Relaxed structures: R-3m NaTmS2(10-14) on Pnma LaInO3(100)

3 cells of NaTmS2(10-14) on 2 of LaInO3(100), with [20-2-1] along [010]; the film is strained by +3.5% and −2.1% in the plane and −0.3% along its normal. The learned potential PET-MAD placed the film on the substrate, for up to three pairs of terminations. DFT then relaxed up to 6 Å on each side of the interface, with the rest of the substrate held and the rest of the film rigid, and the same atoms of each slab alone.

The interface (28 In, 28 La, 21 Na, 84 O, 42 S and 21 Tm atoms), relaxed in r2SCAN+rVV10:
224
Lattice="0 8.2268 0 -11.4469 0 0 0 0 53.76" pbc="T T F"
O -7.667 0.142 7.416
O -1.944 0.142 7.416
O -7.669 3.973 7.414
O -1.945 3.973 7.414
O -10.794 2.057 8.008
O -5.07 2.057 8.008
La -8.436 6.172 8.075
La -2.712 6.172 8.075
In -5.809 0.11 8.357
In -0.085 0.11 8.357
In -5.81 4.004 8.356
In -0.087 4.004 8.356
O -6.133 6.168 8.45
O -0.41 6.168 8.45
La -8.516 2.059 8.48
La -2.792 2.059 8.48
O -9.753 4.598 9.422
O -4.029 4.598 9.422
O -9.754 7.744 9.423
O -4.031 7.744 9.423
O -6.788 0.428 10.21
O -1.064 0.428 10.21
O -6.791 3.676 10.206
O -1.068 3.676 10.206
O -9.232 2.056 10.942
O -3.508 2.056 10.942
La -11.325 6.171 10.902
La -5.601 6.171 10.902
In -8.608 0.021 11.241
In -2.885 0.021 11.241
In -8.608 4.093 11.242
In -2.885 4.093 11.242
O -7.983 6.17 11.412
O -2.259 6.17 11.412
La -5.81 2.055 11.617
La -0.087 2.055 11.617
O -10.326 4.61 12.442
O -4.603 4.61 12.442
O -10.326 7.731 12.442
O -4.603 7.731 12.442
O -7.465 0.496 13.054
O -1.741 0.496 13.054
O -7.465 3.617 13.054
O -1.741 3.617 13.054
La -8.675 6.17 13.915
La -2.951 6.17 13.915
O -10.793 2.057 13.963
O -5.069 2.057 13.963
In -5.723 0 14.233
In 0 0 14.233
In -5.723 4.113 14.233
In 0 4.113 14.233
O -6.378 6.17 14.504
O -0.654 6.17 14.504
La -8.496 2.057 14.551
La -2.772 2.057 14.551
O -9.706 4.61 15.412
O -3.982 4.61 15.412
O -9.706 7.731 15.412
O -3.982 7.731 15.412
O -6.844 0.496 16.024
O -1.121 0.496 16.024
O -6.844 3.617 16.024
O -1.121 3.617 16.024
O -9.239 2.057 16.933
O -3.516 2.057 16.933
La -11.357 6.17 16.885
La -5.634 6.17 16.885
In -8.585 0 17.203
In -2.862 0 17.203
In -8.585 4.113 17.203
In -2.862 4.113 17.203
La -5.813 2.057 17.521
La -0.089 2.057 17.521
O -7.931 6.17 17.474
O -2.208 6.17 17.474
O -10.326 4.61 18.383
O -4.603 4.61 18.383
O -10.326 7.731 18.383
O -4.603 7.731 18.383
O -7.465 0.496 18.995
O -1.741 0.496 18.995
O -7.465 3.617 18.995
O -1.741 3.617 18.995
O -10.793 2.057 19.903
O -5.069 2.057 19.903
La -8.675 6.17 19.855
La -2.951 6.17 19.855
In -5.723 0 20.174
In 0 0 20.174
In -5.723 4.113 20.174
In 0 4.113 20.174
O -6.378 6.17 20.444
O -0.654 6.17 20.444
La -8.496 2.057 20.492
La -2.772 2.057 20.492
O -9.706 4.61 21.353
O -3.982 4.61 21.353
O -9.706 7.731 21.353
O -3.982 7.731 21.353
O -1.153 0.499 21.933
O -1.16 3.597 21.928
O -6.832 0.45 22
O -6.837 3.647 21.983
La -11.387 6.188 22.835
La -5.634 6.168 22.797
O -9.099 2.054 22.948
O -3.55 2.054 22.929
In -2.874 -0.001 23.133
In -2.868 4.102 23.122
In -8.551 4.152 23.171
In -8.557 8.189 23.197
La -0.033 2.056 23.373
O -2.272 6.163 23.364
La -5.861 2.054 23.497
O -7.919 6.167 23.527
O -10.363 4.536 24.164
O -4.652 4.544 24.24
O -10.357 7.807 24.236
O -4.625 7.738 24.289
O -1.757 0.553 24.885
O -1.741 3.648 24.944
O -7.494 0.414 25.138
O -7.453 3.67 25.095
O -10.912 2.067 25.703
La -2.903 6.092 25.781
O -5.276 2.014 25.881
In -11.408 4.177 25.966
La -8.696 6.165 25.989
O -0.626 6.178 26.007
In -0.072 8.22 26
In -5.634 4.211 26.085
In -5.608 8.119 26.11
La -2.961 2.091 26.332
La -8.728 2.077 26.412
O -6.388 6.18 26.432
O -3.759 4.28 27.011
O -9.658 4.291 27.055
O -3.667 7.954 27.12
O -9.829 7.988 27.198
S -1.083 1.565 28.588
Tm -10.494 8.049 29.223
Tm -3.095 8.024 29.208
S -4.92 1.778 29.282
Na -10.421 4.108 29.258
Na -3.172 4.129 29.29
S -8.618 1.813 29.362
S -1.073 6.186 29.379
S -8.548 6.238 29.532
Na -6.756 3.987 29.616
S -5.005 6.22 29.592
Tm -6.754 8.19 29.759
S -10.601 8.064 32.027
S -2.954 8.067 32.035
Na -1.065 2.016 32.14
Tm -1.062 6.178 32.105
Na -8.733 2.06 32.208
Na -4.818 2.054 32.168
S -10.609 4.248 32.229
S -2.952 4.246 32.238
Tm -8.722 6.144 32.21
Tm -4.833 6.152 32.227
S -6.782 4.26 32.312
S -6.785 8.081 32.283
S -8.689 6.097 34.892
S -4.873 6.097 34.892
S -1.058 6.097 34.892
Na -10.597 0.075 34.963
Na -6.781 0.075 34.963
Na -2.965 0.075 34.963
S -8.689 2.281 35.034
S -4.873 2.281 35.034
S -1.058 2.281 35.034
Tm -10.597 4.189 34.963
Tm -6.781 4.189 34.963
Tm -2.966 4.189 34.963
Tm -8.689 2.211 37.736
Tm -4.873 2.211 37.736
Tm -1.058 2.211 37.736
S -10.597 4.119 37.665
S -6.781 4.119 37.665
S -2.966 4.119 37.665
Na -8.689 6.324 37.735
Na -4.873 6.324 37.735
Na -1.058 6.324 37.735
S -10.597 0.303 37.806
S -6.781 0.303 37.806
S -2.966 0.303 37.806
S -8.689 2.141 40.437
S -4.873 2.141 40.437
S -1.058 2.141 40.437
Tm -10.597 0.233 40.508
Tm -6.781 0.233 40.508
Tm -2.966 0.233 40.508
Na -10.597 4.346 40.508
Na -6.781 4.346 40.508
Na -2.965 4.346 40.508
S -8.689 6.552 40.579
S -4.873 6.552 40.579
S -1.058 6.552 40.579
S -10.597 0.17 43.268
S -6.782 0.17 43.268
S -2.966 0.17 43.268
S -10.596 4.507 43.327
S -6.781 4.507 43.327
S -2.965 4.507 43.327
Tm -8.689 6.478 43.349
Tm -4.874 6.478 43.349
Tm -1.058 6.478 43.349
Na -8.69 2.318 43.352
Na -4.874 2.318 43.352
Na -1.058 2.318 43.352
Tm -10.596 4.336 45.975
Tm -6.78 4.336 45.975
Tm -2.965 4.336 45.975
Na -10.593 0.362 46.147
Na -6.778 0.362 46.147
Na -2.962 0.362 46.147
S -8.688 6.303 46.08
S -4.872 6.303 46.08
S -1.056 6.303 46.08
S -8.686 2.513 46.259
S -4.87 2.513 46.259
S -1.055 2.513 46.259

The strained slab of R-3m NaTmS2(10-14) alone (21 Na, 42 S and 21 Tm atoms), relaxed in r2SCAN+rVV10:
84
Lattice="0 8.2268 0 -11.4469 0 0 0 0 30.24" pbc="T T F"
S -8.695 1.735 6.682
S -4.879 1.735 6.681
S -1.064 1.735 6.682
Na -10.602 3.932 6.764
Na -6.787 3.932 6.764
Na -2.971 3.931 6.764
S -8.695 6.259 6.86
S -4.879 6.259 6.86
S -1.064 6.259 6.86
Tm -10.603 8.181 6.986
Tm -6.787 8.181 6.986
Tm -2.972 8.181 6.986
Na -8.695 2.018 9.542
Na -4.88 2.018 9.541
Na -1.064 2.017 9.543
S -10.603 4.201 9.639
S -6.787 4.201 9.639
S -2.972 4.201 9.639
Tm -8.695 6.08 9.558
Tm -4.88 6.08 9.558
Tm -1.064 6.08 9.558
S -10.603 8.011 9.57
S -6.787 8.011 9.57
S -2.972 8.011 9.57
Na -10.603 0.006 12.348
Na -6.788 0.006 12.348
Na -2.972 0.006 12.348
Tm -10.604 4.12 12.349
Tm -6.788 4.12 12.349
Tm -2.972 4.12 12.349
S -8.696 6.028 12.278
S -4.88 6.028 12.278
S -1.064 6.028 12.278
S -8.696 2.212 12.42
S -4.88 2.212 12.42
S -1.064 2.212 12.42
Tm -8.696 2.142 15.121
Tm -4.88 2.142 15.121
Tm -1.064 2.142 15.121
S -10.603 4.05 15.05
S -6.788 4.05 15.05
S -2.972 4.05 15.05
Na -8.695 6.255 15.121
Na -4.88 6.255 15.121
Na -1.064 6.255 15.121
S -10.604 0.234 15.192
S -6.788 0.234 15.192
S -2.972 0.234 15.192
S -8.696 2.072 17.823
S -4.88 2.072 17.823
S -1.064 2.072 17.823
Tm -10.604 0.164 17.894
Tm -6.788 0.164 17.894
Tm -2.972 0.164 17.894
Na -10.603 4.277 17.894
Na -6.788 4.277 17.894
Na -2.972 4.277 17.894
S -8.696 6.483 17.965
S -4.88 6.483 17.965
S -1.064 6.483 17.965
S -10.604 0.101 20.654
S -6.788 0.101 20.654
S -2.973 0.101 20.654
Na -8.696 2.249 20.737
Na -4.881 2.249 20.737
Na -1.065 2.249 20.737
S -10.603 4.438 20.713
S -6.787 4.438 20.713
S -2.972 4.438 20.713
Tm -8.696 6.409 20.734
Tm -4.88 6.409 20.734
Tm -1.065 6.409 20.734
Tm -10.603 4.267 23.361
Tm -6.787 4.267 23.361
Tm -2.971 4.267 23.361
Na -10.6 0.293 23.532
Na -6.784 0.293 23.532
Na -2.969 0.293 23.532
S -8.694 6.234 23.466
S -4.879 6.234 23.466
S -1.063 6.234 23.466
S -8.693 2.444 23.644
S -4.877 2.444 23.644
S -1.062 2.444 23.644
